Relaxed crystal structures

Be2Sn2AsP3 (C2), relaxed in r2SCAN:
{"group": "C2", "cell": {"a": 12.248, "b": 5.46, "c": 5.461, "beta": 116.29}, "sites": [["Be", "4c", 0.1285, 0, 0.3873], ["Sn", "4c", 0.1259, 0.5119, 0.8719], ["As", "2a", 0, 0.2001, 0], ["P", "2b", 0, 0.8079, 0.5], ["P", "4c", 0.2499, 0.2561, 0.7009]]}

Be2Sn2SbP3 (C2), relaxed in r2SCAN:
{"group": "C2", "cell": {"a": 12.445, "b": 5.588, "c": 5.574, "beta": 116.14}, "sites": [["Be", "4c", 0.1343, 0, 0.4074], ["Sn", "4c", 0.1287, 0.5364, 0.865], ["Sb", "2a", 0, 0.2077, 0], ["P", "2b", 0, 0.8214, 0.5], ["P", "4c", 0.2495, 0.2669, 0.7029]]}

Be2Ge2SbP3 (C2), relaxed in r2SCAN:
{"group": "C2", "cell": {"a": 11.997, "b": 5.358, "c": 5.364, "beta": 116.69}, "sites": [["Be", "4c", 0.1341, 0, 0.4071], ["Ge", "4c", 0.1297, 0.539, 0.8638], ["Sb", "2a", 0, 0.235, 0], ["P", "2b", 0, 0.7998, 0.5], ["P", "4c", 0.2496, 0.2704, 0.7281]]}

Be2Pb2AsP3 (C2), relaxed in r2SCAN:
{"group": "C2", "cell": {"a": 12.457, "b": 5.548, "c": 5.547, "beta": 116.17}, "sites": [["Be", "4c", 0.1291, 0, 0.3888], ["Pb", "4c", 0.1253, 0.5118, 0.8724], ["As", "2a", 0, 0.1845, 0], ["P", "2b", 0, 0.8229, 0.5], ["P", "4c", 0.2497, 0.2563, 0.6863]]}
